Relaxed surfaces of GdFe2SiC (Cmcm)

Miller indices refer to the conventional cell with roughly a = 3.8 Å, b = 10.3 Å, c = 6.7 Å. A slab's termination, or an adsorbate's site, needn't be the most stable one. Unless it was free, the lattice is the bulk crystal's, which may come from another functional.

A (100) slab (12 C, 24 Fe, 12 Gd and 12 Si atoms), relaxed in r2SCAN:
60
Lattice="7.0875 0 0 0 10.685 0 0 0 24.4775" pbc="T T F"
C 0 -0.001 7.717
C 3.544 -0.001 7.717
Si 1.772 2.869 7.66
Si 5.316 7.817 7.66
Fe 3.906 1.74 7.814
Fe 6.725 1.74 7.814
Gd 5.316 4.856 7.807
Gd 1.772 5.829 7.807
Fe 0.363 8.945 7.814
Fe 3.181 8.945 7.814
C 0 5.343 9.428
C 3.544 5.343 9.428
Gd 1.772 0.48 9.459
Si 5.316 2.481 9.546
Fe 0.394 3.542 9.525
Fe 3.15 3.542 9.525
Fe 3.938 7.143 9.526
Fe 6.693 7.143 9.526
Si 1.772 8.204 9.546
Gd 5.316 10.205 9.459
C 0 0 11.332
C 3.544 0 11.332
Fe 3.926 1.778 11.339
Fe 6.705 1.778 11.339
Si 1.772 2.847 11.336
Gd 5.316 4.896 11.341
Gd 1.772 5.789 11.342
Si 5.316 7.838 11.336
Fe 0.382 8.907 11.34
Fe 3.162 8.907 11.34
Gd 1.772 0.446 13.136
Si 5.316 2.496 13.142
Fe 0.382 3.564 13.138
Fe 3.162 3.564 13.138
C 0 5.342 13.146
C 3.544 5.342 13.146
Fe 3.926 7.121 13.138
Fe 6.705 7.121 13.138
Si 1.772 8.189 13.142
Gd 5.316 10.239 13.136
Si 1.772 2.862 14.932
Si 5.316 7.823 14.931
C 0 0 15.05
C 3.544 0 15.05
Fe 3.938 1.801 14.952
Fe 6.693 1.801 14.952
Gd 5.316 4.862 15.018
Gd 1.772 5.822 15.019
Fe 0.394 8.884 14.952
Fe 3.15 8.884 14.952
Gd 1.772 0.486 16.671
Fe 0.363 3.603 16.664
Fe 3.181 3.603 16.664
Fe 3.907 7.083 16.664
Fe 6.724 7.083 16.664
Gd 5.316 10.199 16.671
Si 5.316 2.474 16.817
C 0 5.343 16.76
C 3.544 5.343 16.76
Si 1.772 8.211 16.817

A (100) slab with O added as an adsorbate (12 C, 24 Fe, 12 Gd, 1 O and 12 Si atoms, net moment 0.1 μB), relaxed in r2SCAN with the first 30 atoms held:
61
Lattice="7.0875 0 0 0 10.685 0 0 0 24.4775" pbc="T T F"
Si 1.772 2.869 6.41
Si 5.316 7.817 6.41
C 0 -0.001 6.467
C 3.544 -0.001 6.467
Fe 3.906 1.74 6.564
Fe 6.725 1.74 6.564
Gd 5.316 4.856 6.557
Gd 1.772 5.829 6.557
Fe 0.363 8.945 6.564
Fe 3.181 8.945 6.564
Gd 1.772 0.48 8.209
C 0 5.343 8.178
C 3.544 5.343 8.178
Gd 5.316 10.205 8.209
Si 5.316 2.481 8.296
Fe 0.394 3.542 8.275
Fe 3.15 3.542 8.275
Fe 3.938 7.143 8.276
Fe 6.693 7.143 8.276
Si 1.772 8.204 8.296
C 0 0 10.082
C 3.544 0 10.082
Fe 3.926 1.778 10.089
Fe 6.705 1.778 10.089
Si 1.772 2.847 10.086
Gd 5.316 4.896 10.091
Gd 1.772 5.789 10.092
Si 5.316 7.838 10.086
Fe 0.382 8.907 10.09
Fe 3.162 8.907 10.09
Fe 0.372 3.573 11.841
Fe 3.172 3.573 11.841
Gd 1.772 0.449 11.908
Si 5.316 2.509 11.883
C 3.548 5.343 11.892
C 7.084 5.343 11.892
Fe 3.928 7.127 11.904
Fe 6.704 7.127 11.904
Si 1.772 8.201 11.907
Gd 5.316 10.24 11.894
Si 1.772 2.903 13.587
Fe 3.938 1.821 13.702
Fe 6.693 1.821 13.702
Si 5.316 7.815 13.715
Fe 0.386 8.902 13.726
Fe 3.158 8.902 13.726
C 3.549 0.027 13.81
C 7.082 0.027 13.81
Gd 5.316 4.83 13.78
Gd 1.772 5.808 13.767
Fe 3.88 7.027 15.396
Fe 6.751 7.027 15.396
Gd 5.316 10.208 15.42
Gd 1.772 0.636 15.535
C 3.555 5.271 15.498
C 7.077 5.271 15.498
Si 5.316 2.476 15.571
Fe 0.438 3.544 15.586
Fe 3.106 3.544 15.586
Si 1.772 8.21 15.562
O 1.772 2.563 16.547

A (100) slab with O added as an adsorbate (12 C, 24 Fe, 12 Gd, 1 O and 12 Si atoms, net moment 0.6 μB), relaxed in r2SCAN with the first 30 atoms held:
61
Lattice="7.0875 0 0 0 10.685 0 0 0 24.4775" pbc="T T F"
Si 1.772 2.869 6.41
Si 5.316 7.817 6.41
C 0 -0.001 6.467
C 3.544 -0.001 6.467
Fe 3.906 1.74 6.564
Fe 6.725 1.74 6.564
Gd 5.316 4.856 6.557
Gd 1.772 5.829 6.557
Fe 0.363 8.945 6.564
Fe 3.181 8.945 6.564
Gd 1.772 0.48 8.209
C 0 5.343 8.178
C 3.544 5.343 8.178
Gd 5.316 10.205 8.209
Si 5.316 2.481 8.296
Fe 0.394 3.542 8.275
Fe 3.15 3.542 8.275
Fe 3.938 7.143 8.276
Fe 6.693 7.143 8.276
Si 1.772 8.204 8.296
C 0 0 10.082
C 3.544 0 10.082
Fe 3.926 1.778 10.089
Fe 6.705 1.778 10.089
Si 1.772 2.847 10.086
Gd 5.316 4.896 10.091
Gd 1.772 5.789 10.092
Si 5.316 7.838 10.086
Fe 0.382 8.907 10.09
Fe 3.162 8.907 10.09
Gd 1.772 0.448 11.886
Si 5.316 2.495 11.896
Fe 0.382 3.562 11.887
Fe 3.162 3.562 11.887
C 3.545 5.34 11.887
C 7.086 5.34 11.887
Fe 3.922 7.119 11.88
Fe 6.71 7.119 11.88
Si 1.772 8.196 11.895
Gd 5.316 10.241 11.894
Fe 3.947 1.803 13.708
Fe 6.685 1.803 13.708
Si 1.772 2.856 13.67
Gd 1.772 5.826 13.748
Si 5.316 7.804 13.655
Fe 0.389 8.895 13.7
Fe 3.155 8.895 13.7
C 0.005 0.013 13.81
C 3.539 0.013 13.81
Gd 5.316 4.851 13.767
Fe 0.345 3.615 15.339
Fe 3.199 3.615 15.339
Gd 1.772 0.482 15.433
Fe 3.9 7.087 15.382
Fe 6.732 7.087 15.382
C 3.552 5.347 15.493
C 7.08 5.347 15.493
Si 1.772 8.199 15.541
Gd 5.316 10.161 15.48
Si 5.316 2.454 15.617
O 5.316 1.232 16.737
